Relaxed structures from a DFT study of these cases:
- bulk polar (Pca21) ZrO2; stress-free
- bulk rutile RuO2; stress-free
- a shorted capacitor of polar (Pca21) ZrO2 (001) between O-ended RuO2(100) electrodes; 8 cation planes thick, rutile RuO2 strained to fit the film, abrupt single-domain model

They can include metastable forms, forms that only their symmetry keeps from distorting, and reference structures, such as a clean host or a free molecule. Many lattices were held, and may come from another functional. Learned potentials proposed many of the starting structures, and made any amorphous part.

A periodic stack of film and electrode (156 O, 30 Ru and 48 Zr atoms), relaxed in r2SCAN+rVV10 with its third lattice vector free:
234
Lattice="5.2694 0 0 0 15.1772 0 2.0663 3.7587 32.1553" pbc="T T T"
O 3.681 6.338 0.823
O 1.501 1.307 0.933
O 1.712 3.853 0.922
O 3.981 8.903 0.909
O 4.19 13.838 0.904
O 1.192 11.505 0.958
O 4.394 3.775 1.108
O 0.998 6.42 1.099
O 1.377 8.996 1.067
O 4.107 1.184 1.17
O 3.844 11.415 1.273
O 1.542 13.946 1.307
Zr 5.154 7.74 2.217
Zr 0.294 2.478 2.258
Zr 2.68 5.134 2.262
Zr 2.604 10.128 2.317
Zr 2.804 15.231 2.334
Zr 5.323 12.689 2.44
O 1.772 1.326 3.537
O 1.111 3.836 3.537
O 4.255 6.395 3.477
O 3.649 8.898 3.544
O 1.618 11.458 3.528
O 3.8 13.934 3.533
O 3.706 3.937 3.618
O 1.644 6.324 3.595
O 1 8.882 3.58
O 4.419 1.379 3.65
O 4.271 11.466 3.75
O 1.131 13.927 3.754
Zr 5.306 5.122 4.763
Zr 2.78 2.621 4.873
Zr 2.622 7.603 4.853
Zr 5.304 10.151 4.913
Zr 2.692 12.692 4.897
Zr 5.367 15.236 4.929
O 1.157 1.338 6.12
O 3.779 1.315 6.147
O 4.332 3.838 6.118
O 1.686 3.855 6.119
O 3.704 6.344 6.067
O 1.059 6.39 6.088
O 1.624 8.912 6.121
O 4.247 8.878 6.123
O 1.1 11.458 6.08
O 4.295 13.937 6.092
O 3.721 11.434 6.212
O 1.678 13.957 6.213
Zr 5.358 2.58 7.399
Zr 2.702 5.105 7.39
Zr 5.321 7.629 7.386
Zr 2.675 10.159 7.42
Zr 5.336 12.693 7.432
Zr 2.719 15.244 7.422
O 1.645 6.386 8.627
O 4.281 6.361 8.637
O 1.655 11.468 8.606
O 3.744 13.942 8.627
O 1.679 1.34 8.665
O 4.314 1.318 8.661
O 1.103 3.852 8.694
O 3.735 3.851 8.683
O 1.064 8.908 8.66
O 3.706 8.896 8.693
O 4.286 11.43 8.714
O 1.106 13.971 8.7
Zr 5.305 5.11 9.939
Zr 2.663 7.617 9.938
Zr 2.697 12.696 9.943
Zr 5.331 15.227 9.94
Zr 2.687 2.6 9.962
Zr 5.279 10.133 9.962
O 1.074 11.441 11.101
O 4.3 13.93 11.126
O 1.092 1.34 11.193
O 3.741 1.321 11.189
O 1.101 6.376 11.17
O 3.725 6.363 11.175
O 1.617 8.889 11.197
O 1.653 13.965 11.226
O 1.675 3.84 11.282
O 4.302 3.868 11.261
O 4.241 8.904 11.279
O 3.724 11.43 11.251
Zr 2.677 15.272 12.437
Zr 5.372 2.617 12.511
Zr 2.733 5.138 12.539
Zr 5.347 7.597 12.48
Zr 2.647 10.143 12.461
Zr 5.332 12.666 12.462
O 1.732 11.606 13.488
O 3.744 13.958 13.596
O 4.382 6.277 13.663
O 1.701 6.498 13.688
O 0.958 9.021 13.727
O 4.249 16.525 13.737
O 1.639 16.562 13.687
O 4.303 11.46 13.838
O 1.12 13.989 13.776
O 3.683 3.845 13.871
O 1.058 3.891 13.857
O 3.6 8.919 13.9
Zr 2.677 12.705 14.912
Zr 5.26 15.232 14.892
Zr 2.583 2.604 15.126
Zr 2.52 7.656 15.118
Zr 5.046 10.02 15.136
Zr 5.148 5.021 15.185
O 3.544 6.183 16.029
O 1.139 11.417 16.003
O 4.136 13.972 16.054
O 1.133 16.375 16.164
O 1.25 8.886 16.261
O 1.427 3.742 16.446
O 6.304 6.327 16.427
O 3.735 11.478 16.392
O 1.53 13.849 16.387
O 3.743 16.466 16.354
O 4.05 3.786 16.479
O 3.947 8.866 16.547
Zr 2.33 10.33 17.429
Zr 5.26 12.78 17.369
Zr 5.288 2.323 17.516
Zr 2.663 15.117 17.548
Zr 2.594 5.19 17.597
Zr 5.479 7.746 17.789
O 5.824 11.145 18.446
O 3.961 6.374 18.513
O 3.764 13.713 18.553
O 1.713 16.531 18.613
O 1.905 8.702 18.671
O 5.312 3.755 18.874
O 6.316 13.749 19.013
O 4.345 16.236 18.951
O 6.447 6.185 19.146
O 2.722 3.764 19.195
O 2.95 11.157 19.235
O 4.572 8.703 19.388
Ru 1.303 11.987 20.099
Ru 4.74 14.544 20.068
Ru 2.902 17.122 20.093
Ru 6.423 4.431 20.167
Ru 2.973 9.417 20.211
Ru 4.735 6.914 20.262
O 4.961 12.778 20.899
O 3.12 15.318 20.892
O 1.351 2.682 21.02
O 1.388 10.243 20.998
O 4.829 5.159 21.066
O 3.133 7.65 21.05
O 3.973 2.615 21.529
O 2.288 12.792 21.513
O 5.76 15.31 21.494
O 2.192 5.15 21.6
O 4.019 10.236 21.586
O 5.764 7.698 21.652
Ru 5.631 9.494 22.446
Ru 3.91 12.052 22.37
Ru 2.118 14.571 22.375
Ru 5.566 17.047 22.429
Ru 3.787 4.365 22.47
Ru 2.078 6.913 22.486
O 3.745 13.828 23.242
O 5.398 3.621 23.324
O 3.66 6.133 23.338
O 1.968 8.727 23.296
O 5.505 11.297 23.265
O 1.933 16.323 23.278
O 2.885 11.293 23.842
O 2.758 3.628 23.927
O 6.292 6.147 23.922
O 4.603 8.693 23.873
O 6.375 13.839 23.867
O 4.551 16.316 23.913
Ru 4.686 6.912 24.748
Ru 3.025 9.494 24.703
Ru 6.55 12.06 24.701
Ru 4.746 14.547 24.747
Ru 6.411 4.367 24.78
Ru 2.926 17.04 24.785
O 6.707 10.282 25.511
O 4.809 5.144 25.642
O 3.089 7.686 25.572
O 4.932 12.782 25.59
O 3.12 15.261 25.621
O 6.567 17.768 25.651
O 5.736 7.73 26.119
O 4.076 10.268 26.128
O 2.157 5.126 26.22
O 2.301 12.748 26.211
O 5.747 15.252 26.26
O 3.928 17.785 26.274
Ru 5.717 9.542 26.927
Ru 2.015 6.934 27.019
Ru 3.758 4.398 27.109
Ru 3.935 12.007 27.056
Ru 2.117 14.511 27.108
Ru 5.553 17.025 27.141
O 2.021 8.723 27.75
O 3.583 6.209 27.895
O 5.582 11.284 27.888
O 5.371 3.653 27.974
O 3.736 13.748 27.981
O 1.906 16.28 28.004
O 4.731 8.812 28.357
O 6.171 6.268 28.492
O 2.941 11.143 28.484
O 2.686 3.685 28.578
O 6.399 13.71 28.58
O 4.529 16.265 28.601
Ru 3.087 9.294 29.227
Ru 4.545 7.13 29.318
Ru 6.337 4.518 29.37
Ru 6.648 11.894 29.374
Ru 4.778 14.458 29.4
Ru 2.905 17.077 29.409
O 4.653 5.376 30.226
O 6.774 10.052 30.151
O 2.879 7.61 30.259
O 5.075 12.648 30.347
O 6.588 17.935 30.366
O 3.287 15.316 30.525
O 5.62 7.817 30.877
O 3.875 9.834 30.933
O 2.521 12.459 30.872
O 5.888 15.176 30.891
O 7.056 5.301 30.983
O 3.855 17.902 30.957
Zr 2.078 8.872 31.887
Zr 4.435 11.453 31.926
Zr 7.267 14.086 31.946
Zr 2.316 18.825 32.042
Zr 5.13 6.28 32.073
Zr 4.717 16.398 32.064
